Relaxed structures: amorphous Ge26As17Sb13Se44

A learned potential made each cell by melting and quenching, and DFT then relaxed it at 0 K.

A cell of the glass, with its volume free (17 As, 26 Ge, 13 Sb and 44 Se atoms), relaxed in r2SCAN+rVV10:
100
Lattice="14.2669 0 0 0 14.2669 0 0 0 14.2669" pbc="T T T"
Se 10.823 7.406 0.047
Sb 1.109 10.84 0.021
As 7.352 4.74 0.284
As 7.39 7.179 0.7
As 4.966 7.424 0.844
Se 10.23 11.488 0.883
As 4.674 2.454 1.049
Sb 9.801 3.991 1.102
As 3.767 13.461 1.177
Ge 5.817 9.881 1.377
As 7.747 0.575 1.473
As 3.513 11.07 1.533
Ge 2.41 3.144 1.612
Se 13.728 10.51 2
Se 2.297 5.461 2.123
Ge 8.918 12.847 2.323
As 6.144 3.963 2.351
Ge 11.034 7.394 2.398
Ge 5.815 13.756 2.629
Se 13.347 7.184 2.845
Ge 8.834 2.285 2.951
Sb 13.596 12.901 2.971
Se 7.002 11.671 3.146
Sb 4.622 6.06 3.187
Se 1.285 1.814 3.278
As 10.361 5.256 3.347
Ge 2.757 14.215 3.327
Se 11.075 1.231 3.405
Se 9.772 9.101 3.439
Se 2.01 8.577 3.917
Ge 2.799 10.831 3.884
As 8.144 5.806 4.242
Ge 10.142 13.359 4.4
Se 4.757 0.545 4.484
As 1.418 12.682 4.688
Se 13.396 4.094 4.837
Se 12.039 12.073 4.923
Sb 13.691 8.656 4.974
Ge 8.445 3.498 5.181
Se 3.367 4.603 5.32
Se 4.714 10.753 5.33
Ge 11.935 2.339 5.412
Ge 9.286 7.733 5.357
Se 8.631 13.683 6.09
As 0.536 6.548 6.167
Se 6.608 2.514 6.382
Se 11.427 7.25 6.372
Se 13.333 0.842 6.585
Sb 0.69 2.934 6.626
Sb 2.818 7.789 6.571
Se 10.18 3.192 6.808
Ge 4.964 4.234 6.933
Se 8.393 9.161 7.028
Ge 3.639 11.057 7.443
Se 1.55 9.93 7.498
Se 6.144 6.139 7.763
Ge 10.537 8.838 8.07
Se 3.704 13.3 8.147
Ge 10.191 0.171 8.152
Se 12.017 10.662 8.349
Se 3.874 2.875 8.526
Ge 0.046 6.22 8.555
Ge 7.844 3.052 8.659
Se 13.769 3.924 8.759
Se 5.056 9.967 9.028
Se 2.493 6.327 9.075
Se 8.001 0.669 9.283
Ge 10.475 12.167 9.582
As 10.256 7.162 9.823
Se 8.547 10.678 9.927
As 5.661 3.052 10.099
Ge 6.274 5.389 10.098
Se 0.476 0.31 10.335
Ge 12.686 7.028 10.343
Sb 4.776 12.3 10.314
Se 11.326 1.551 10.423
Sb 2.801 8.156 10.92
Se 8.277 5.068 11.202
Se 2.546 11.427 11.343
As 5.333 7.182 11.478
Sb 9.66 9.092 11.641
Se 13.623 8.795 11.697
Se 11.832 12.215 11.755
Sb 9.145 1.566 11.851
Sb 2.507 2.891 11.918
Se 12.803 5.221 11.916
Ge 12.907 0.399 12.019
Ge 1.78 13.582 12.048
Se 3.814 0.581 12.058
Se 8.189 13.397 12.303
Se 2.069 6.303 12.658
Ge 7.286 8.265 12.709
As 4.852 3.511 13.092
Ge 4.324 5.904 13.335
Se 6.39 10.444 13.304
Ge 10.23 13.044 13.379
Sb 13.406 7.053 13.667
Se 0.961 2.777 14.009
Se 10.753 0.942 14.131
As 0.646 13.379 14.178

A cell of the glass, with its volume free (17 As, 26 Ge, 13 Sb and 44 Se atoms), relaxed in r2SCAN+rVV10:
100
Lattice="14.1422 0 0 0 14.1422 0 0 0 14.1422" pbc="T T T"
Sb 0.961 2.003 0.106
Se 4.185 2.502 0.229
As 13.662 7.827 0.295
Se 13.246 11.454 0.285
Se 9.005 9.54 0.648
As 2.904 10.378 0.594
Ge 10.736 1.273 0.862
As 1.785 13.577 0.956
Ge 8.804 7.185 1.11
Se 10.747 5.91 1.17
Se 0.994 4.449 1.421
Sb 4.289 0.239 1.487
Se 13.03 1.777 1.809
Se 5.037 7.597 1.892
Ge 12.221 10.023 2.066
Se 10.096 13.286 2.125
Sb 7.189 1.733 2.356
Sb 3.93 4.254 2.486
Se 9.612 2.647 2.698
Se 6.228 11.183 2.719
Sb 3.263 9.066 3.098
Sb 0.92 7.373 3.172
Sb 8.577 10.097 3.168
Se 6.503 4.025 3.262
Ge 11.926 12.223 3.335
Ge 11.132 7.107 3.379
Se 8.3 7.457 3.464
Se 0.211 9.936 3.594
Sb 13.936 14.058 3.555
Se 2.981 2.195 3.81
Ge 9.938 0.562 4.456
Se 7.026 0.51 4.739
Se 11.203 5.033 4.702
Ge 6.036 12.445 4.727
Se 3.845 6.016 4.886
Se 12.506 1.353 5.204
Se 3.736 12.823 5.216
Se 10.831 12.147 5.512
Se 0.558 4.412 5.622
As 1.615 6.564 5.691
Ge 2.6 3.178 6.008
Ge 0.01 10.371 6.007
Se 0.279 12.703 6.149
Se 10.636 8.508 6.24
Ge 7.314 3.644 6.405
Se 7.258 11.355 6.491
Ge 10.637 6.124 6.702
Se 8.186 6.024 6.769
Se 9.626 2.549 6.857
Ge 4.494 4.593 6.881
Se 2.102 9.547 6.854
Se 5.071 8.288 7.049
Ge 12.226 13.692 6.977
Se 1.678 1.339 7.207
Ge 3.498 11.467 7.174
Ge 12.543 9.231 7.479
As 5.644 10.44 8
As 5.718 0.51 8.094
As 13.886 7.452 8.536
Se 2.92 5.497 8.557
Ge 7.64 7.756 8.571
Ge 3.36 0.676 8.736
Se 13.086 3.338 8.768
As 6.355 2.726 8.869
Ge 8.72 2.032 8.979
As 9.63 10.352 9.014
Sb 11.897 5.758 9.104
Se 2.493 12.582 9.053
As 8.896 13.709 9.3
Sb 12.157 11.037 9.442
Sb 4.168 7.548 9.457
As 9.932 7.969 9.602
As 6.557 13.182 9.946
As 6.41 6.176 10.099
Se 2.985 2.204 10.537
Se 9.605 3.553 10.586
Ge 13.329 8.848 10.578
Ge 11.866 2.776 10.69
As 8.551 10.716 11.248
Se 12.091 0.503 11.333
Sb 5.281 2.883 11.436
Se 1.27 9.773 11.412
Ge 9.845 13.926 11.537
As 14.028 5.466 11.7
As 9.356 8.485 11.921
Ge 6.351 0.48 11.961
Ge 7.124 7.472 12.029
Sb 3.738 11.844 12.111
As 12.437 7.297 12.314
Se 5.695 9.358 12.472
Se 10.328 11.811 12.473
Se 12.593 3.845 12.713
Se 1.849 13.547 12.695
Se 3.231 6.466 12.808
Se 8.445 1.069 13.005
Ge 0.724 9.836 13.741
Se 5.56 13.032 13.655
Ge 1.085 6.037 13.784
Se 7.24 5.98 13.903
Ge 4.119 8.377 13.985

A cell of the glass, with its volume free (17 As, 26 Ge, 13 Sb and 44 Se atoms), relaxed in r2SCAN+rVV10:
100
Lattice="14.1609 0 0 0 14.1609 0 0 0 14.1609" pbc="T T T"
As 1.552 10.593 0.212
Se 2.347 6.707 0.277
Ge 13.544 1.659 0.638
Se 10.329 4.058 0.589
As 7.949 6.869 0.839
Se 3.244 2.92 1.122
As 11.794 10.836 1.169
Sb 4.492 9.166 1.285
Se 11.363 1.036 1.439
Se 0.774 14.106 1.442
Se 13.815 3.882 1.537
Se 5.73 0.068 2
Ge 9.705 5.726 2.183
Sb 5.61 6.622 2.263
Ge 8.485 10.492 2.446
Ge 11.612 12.966 2.368
As 1.174 11.009 2.615
Se 11.761 6.788 2.702
As 13.226 9.666 2.734
Se 9.154 12.858 2.652
Ge 4.798 2.065 2.781
Ge 1.603 3.548 2.812
As 5.834 11 2.805
As 3.943 12.826 2.933
As 2.371 8.847 2.986
Se 6.587 3.507 3.275
Se 2.533 5.4 3.889
As 9.814 9.2 4.214
Se 1.264 1.829 4.44
Se 9.166 5.018 4.413
As 6.909 7.673 4.393
As 9.212 1.337 4.628
Ge 11.923 10.46 4.705
Ge 3.583 1.538 4.844
Ge 5.413 9.559 4.751
Ge 12.235 12.921 4.766
Ge 11.346 5.858 4.899
As 12.971 4.089 5.196
Se 3.102 9.423 5.211
Sb 0.48 6.261 5.303
Se 4.049 13.42 5.274
As 11.493 0.986 5.473
Sb 7.758 13.451 5.579
Ge 6.439 3.753 5.692
Ge 8.736 10.058 6.246
Ge 6.31 6.207 6.272
Se 13.701 9.948 6.303
Sb 0.219 12.45 6.385
As 8.544 2.72 6.608
Se 4.327 2.957 6.574
Se 11.563 7.315 6.742
Se 6.381 10.377 6.785
Se 9.528 12.157 7.003
Se 4.267 6.542 7.494
Se 7.462 0.892 7.674
Ge 13.214 4.003 7.695
As 1.216 5.214 7.678
Ge 9.498 8.164 7.658
Se 7.893 6.453 8.096
Sb 11.558 0.698 8.187
Se 13.918 1.783 8.233
Se 12.755 12.575 8.421
Se 2.913 9.861 8.624
Se 11.18 4.337 8.867
Se 0.66 7.188 8.878
Se 5.413 13.082 8.915
Sb 5.072 8.442 9.058
Sb 3.877 0.969 9.551
Se 10.539 8.724 9.738
Se 1.894 13.434 9.66
Ge 3.604 11.785 9.808
Se 5.805 3.816 10.161
Se 1.99 3.899 10.568
Se 8.221 0.904 10.877
Sb 0.403 5.878 11.142
Sb 7.624 12.308 11.064
Se 8.958 5.022 11.348
Ge 11.518 4.213 11.391
Se 4.285 7.125 11.357
Sb 8.776 7.857 11.387
As 11.391 1.574 11.537
Ge 3.994 4.705 11.577
Ge 6.361 2.164 11.752
Se 4.076 10.974 11.953
Se 13.521 12.471 12.04
Se 4.43 0.862 12.156
Ge 2.005 7.843 12.253
Se 13.615 1.907 12.447
Se 12.611 8.718 12.387
Se 9.913 12.287 12.607
Se 7.071 9.917 12.926
Ge 5.888 12.206 13.177
Sb 9.601 0.758 13.339
Sb 1.56 13.084 13.277
As 10.488 8.198 13.486
Ge 13.412 10.669 13.547
Ge 8.367 4.794 13.643
Se 6.79 3.01 13.938
Ge 4.247 5.209 14.148
Ge 9.188 10.317 14.132

A cell of the glass, with its volume free (17 As, 26 Ge, 13 Sb and 44 Se atoms), relaxed in r2SCAN+rVV10:
100
Lattice="14.0465 0 0 0 14.0465 0 0 0 14.0465" pbc="T T T"
As 9.86 0.278 0.179
Se 0.975 2.77 0.249
Sb 5.422 13.399 0.199
Se 6.499 11.037 0.315
Se 2.276 10.103 0.409
As 11.309 12.337 0.399
Se 6.993 7.237 0.529
Sb 9.606 10.296 0.536
Se 8.449 3.282 0.584
Se 11.62 1.827 0.851
As 0.173 12.843 0.904
Se 12.057 9.223 1.081
As 4.987 8.104 1.526
Ge 6.331 2.795 1.648
Se 2.369 13.721 1.637
Ge 10.633 7.022 1.724
Ge 4.221 5.742 1.787
Se 12.499 5.427 2.147
Ge 7.941 5.857 2.375
Ge 8.889 13.683 2.407
Sb 1.837 2.143 2.657
Se 1.944 5.382 2.65
Sb 6.331 0.341 2.797
Se 8.897 11.349 2.908
As 5.837 4.618 3.209
Ge 11.318 3.299 3.398
As 12.43 13.718 3.519
Se 3.529 10.786 3.61
Ge 1.642 12.396 3.725
As 13.55 1.824 4.081
Se 7.943 7.852 4.146
Se 0.28 8.445 4.102
Se 10.25 0.524 4.201
Ge 10.456 7.312 4.56
Sb 12.062 9.818 4.777
Ge 2.226 5.696 5.007
Ge 2.479 9.276 5.009
Se 3.916 7.394 5.082
Se 2.643 0.106 5.179
Se 10.616 4.377 5.559
As 13.927 6.395 5.575
As 13.361 12.592 5.574
Se 5.947 11.899 5.831
Se 3.111 3.828 6.104
As 0.449 0.707 6.271
As 6.84 4.671 6.388
Ge 7.589 6.97 6.386
Se 9.543 11.088 6.368
Sb 8.075 1.41 6.467
Se 5.535 1.515 6.466
Ge 7.854 12.77 6.895
Se 11.722 1.183 7.063
Se 9.889 7.276 7.107
Ge 4.419 13.402 7.078
Se 13.953 3.981 7.178
Se 2.319 10.211 7.163
Se 12.5 9.543 7.382
Ge 4.602 5.266 7.579
As 6.41 8.721 7.64
Ge 13.986 7.694 7.715
Sb 11.411 3.662 7.94
Sb 12.045 12.745 7.956
As 2.36 8.047 8.274
Sb 8.891 9.476 8.383
Se 0.636 12.681 8.43
Ge 7.35 4.176 8.726
Se 8.651 2.168 8.973
Se 2.463 1.78 9.264
Ge 0.886 3.543 9.318
Se 7.964 12.314 9.258
Se 5.186 3.677 9.508
Se 12.806 6.811 9.638
Sb 5.99 7.264 9.893
Sb 5.804 13.581 10
Se 8.234 5.917 10.114
Se 2.283 5.237 10.217
Ge 1.238 0.001 10.254
Se 2.009 8.79 10.528
As 4.194 11.532 10.702
Se 13.066 3.215 10.794
Se 11.255 13.988 10.822
Ge 0.705 6.818 11.023
Ge 13.332 0.94 11.432
Se 7.094 9.114 11.37
Se 10.155 10.241 11.542
Se 13.666 10.88 11.476
As 2.863 13.221 11.959
Ge 11.618 11.942 12.078
Sb 7.431 0.097 12.358
Sb 7.056 2.97 12.38
Ge 5.268 10.142 12.496
Ge 11.997 8.366 12.665
Ge 1.251 11.699 13.01
Se 10.338 6.455 13.324
Se 0.255 6.744 13.328
As 3.717 8.419 13.396
Se 3.872 4.875 13.624
As 4.754 2.656 13.742
Ge 12.442 4.906 13.702
Ge 13.577 0.946 13.88

A cell of the glass, with its volume free (17 As, 26 Ge, 13 Sb and 44 Se atoms), relaxed in r2SCAN+rVV10:
100
Lattice="14.2707 0 0 0 14.2707 0 0 0 14.2707" pbc="T T T"
As 8.249 13.021 0.024
Ge 2.975 6.824 0.084
Se 7.023 2.498 0.177
Se 10.714 5.757 0.25
As 0.523 11.38 0.304
Ge 12.388 3.721 0.461
Sb 12.467 7.782 0.533
As 4.739 8.385 0.706
Se 10.702 2.001 0.845
Ge 6.426 6.542 0.751
Ge 8.805 9.46 0.922
Ge 7.431 0.545 1.539
Se 7.344 11.323 1.512
Ge 6.529 4.219 1.77
Sb 11.412 12.263 1.92
Ge 11.04 9.607 1.95
Se 5.177 0.001 2.052
Se 1.893 6.1 2.087
Se 14.013 0.612 2.237
Se 7.896 7.716 2.378
Ge 9.889 6.141 2.537
As 14.035 11.898 2.596
Se 13.275 4.192 2.782
Ge 9.785 2.538 2.934
As 4.501 3.659 3.028
Sb 2.183 0.904 3.117
As 8.347 4.432 3.405
Se 0.085 9.585 3.428
Se 8.648 0.556 3.596
Sb 4.039 6.248 3.643
Ge 12.299 6.682 3.611
Se 2.602 12.615 3.757
Ge 4.826 13.37 4.24
Ge 11.749 3.179 4.285
Se 10.707 9.019 4.344
As 6.004 2.7 4.755
Se 6.071 11.447 4.828
Ge 12.777 9.958 5.142
Se 0.351 6.495 5.193
Se 12.338 12.309 5.206
Se 11.195 5.182 5.589
As 2.4 1.617 5.743
Sb 13.018 1.352 5.789
As 4.725 0.933 5.947
Se 6.851 6.356 5.868
As 3.109 5.297 6.001
As 2.86 9.063 6.013
Ge 5.408 4.456 6.366
Ge 4.605 10.758 6.612
Ge 13.376 5.256 6.689
Sb 1.514 13.48 6.784
Se 10.815 0.726 7.051
As 13.611 8.851 7.138
Ge 11.306 12.677 7.314
Se 13.954 3.1 7.454
As 1.288 10.354 7.461
As 3.398 7.157 7.598
Se 9.883 7.721 7.557
Se 9.061 3.91 7.729
Ge 5.841 7.525 7.705
Se 9.321 11.368 7.701
Se 7.346 0.431 7.888
Se 3.788 12.625 7.86
Se 6.16 9.825 8.153
Se 5.426 3.804 8.695
Se 12.989 6.332 8.81
Ge 7.454 2.572 8.895
Ge 12.457 10.004 8.947
Ge 8.947 5.99 8.962
Se 12.775 12.358 9.114
Se 0.905 0.172 9.164
As 10.008 9.522 9.2
Sb 2.95 1.763 9.344
Ge 1.86 8.911 9.483
Se 6.876 6.842 9.769
Sb 8.743 13.924 9.974
Se 1.509 3.841 10.131
Sb 12.237 4.287 10.311
Ge 0.669 6.839 10.772
Se 13.899 9.334 10.764
Se 7.01 12.185 10.899
Se 10.053 5.586 11.011
Se 8.047 1.96 11.097
Ge 2.921 9.722 11.718
Se 3.728 1.54 11.827
Se 2.823 12.133 11.969
Se 13.5 5.437 12.277
Ge 11.296 8.527 12.323
Se 10.931 11.04 12.303
Sb 2.013 3.35 12.628
Sb 8.529 8.782 12.663
As 5.194 9.319 12.723
Se 13.11 14.147 12.737
As 6.299 13.461 12.79
Se 3.921 5.112 12.984
Se 7.614 6.335 13.04
Se 1.402 8.164 13.131
Ge 12.505 12.046 13.775
Sb 4.579 11.683 13.897
Sb 0.949 14.013 14.206

A cell of the glass, with its volume free (17 As, 26 Ge, 13 Sb and 44 Se atoms), relaxed in r2SCAN+rVV10:
100
Lattice="14.1264 0 0 0 14.1264 0 0 0 14.1264" pbc="T T T"
Ge 3.359 3.78 0.016
Sb 7.328 8.941 0.085
Se 13.112 3.702 0.291
Se 13.08 12.789 0.296
Ge 5.456 0.41 0.511
Se 9.192 11.761 0.503
Se 1.466 6.629 0.725
Sb 4.106 11.084 0.695
Ge 11.449 11.178 0.867
Ge 1.179 4.241 1.097
Ge 6.191 4.936 1.204
Se 7.396 1.475 1.31
Se 5.733 7.303 1.528
Se 1.789 10.153 1.654
Se 10.912 1.028 1.778
Se 9.179 8.449 2
Se 0.674 1.051 2.249
Ge 12.817 2.428 2.256
Se 4.35 3.897 2.253
Se 4.13 13.965 2.424
Se 8.078 4.815 2.616
Se 5.921 10.446 2.564
Ge 8.54 10.821 2.802
Ge 1.38 6.679 3.096
Se 11.549 11.259 3.301
Sb 11.822 6.181 3.392
Ge 7.496 7.123 3.407
As 1.248 4.279 3.618
Ge 11.117 13.622 3.585
Se 13.622 8.008 3.751
As 3.431 7.788 3.868
As 13.048 3.934 4.261
Sb 2.847 11.405 4.301
Ge 0.485 0.185 4.451
Sb 5.791 13.598 4.528
Se 9.036 13.492 4.688
Se 6.239 1.981 4.811
Se 0.407 11.987 4.771
Sb 8.836 1.981 5.112
Se 12.388 0.632 5.267
As 2.378 9.137 5.649
As 2.258 1.192 5.853
Sb 4.358 6.338 5.927
Se 6.385 9.401 5.923
Ge 11.26 6.634 5.989
Se 9.993 8.743 5.956
As 3.593 13.281 6.164
Sb 7.722 5.534 6.381
Se 2.183 5.391 7.016
As 4.317 8.744 7.144
Se 10.174 4.982 7.236
Se 13.313 7.33 7.259
Sb 7.983 8.225 7.633
Ge 7.641 13.822 7.557
Se 8.933 1.813 7.683
Se 13.757 2.931 7.741
Ge 11.842 9.558 7.745
Ge 0.884 0.84 7.873
As 13.319 13.131 7.927
Se 4.978 2.943 8.23
As 1.537 10.681 8.294
Ge 5.994 11.603 8.273
Se 9.243 11.955 8.273
Ge 3.474 12.329 8.541
Ge 6.615 4.684 8.699
Ge 3.417 4.607 8.879
Sb 11.672 0.375 9.577
Se 4.999 6.239 9.643
As 2.545 8.848 9.649
Ge 12.886 7.033 9.688
Se 6.33 13.912 9.688
Se 10.886 8.347 9.759
As 0.49 12.261 9.827
Ge 13.926 3.38 10.042
Se 6.359 9.924 10.028
Sb 2.301 0.193 10.083
Se 8.42 4.272 10.182
Se 12.159 4.913 10.523
As 12.758 10.817 10.519
As 9.27 11.374 10.608
Se 2.014 4.076 10.761
Sb 4.06 10.57 11.109
Se 13.461 1.387 11.28
Sb 0.86 7.648 11.368
As 11.312 12.547 11.444
Ge 7.78 13.185 11.465
As 5.857 2.744 11.939
Se 9.302 0.76 12.079
Ge 7.979 5.378 12.279
Se 8.591 7.629 12.257
Ge 13.653 9.671 12.515
As 5.636 5.028 12.903
Se 2.299 12.684 12.918
As 4.01 1.572 13.106
Se 4.27 8.984 13.168
Se 6.2 12.572 13.202
Ge 7.906 2.256 13.254
Se 9.503 3.984 13.508
Ge 0.728 11.304 13.898
Se 11.923 9.031 14.035
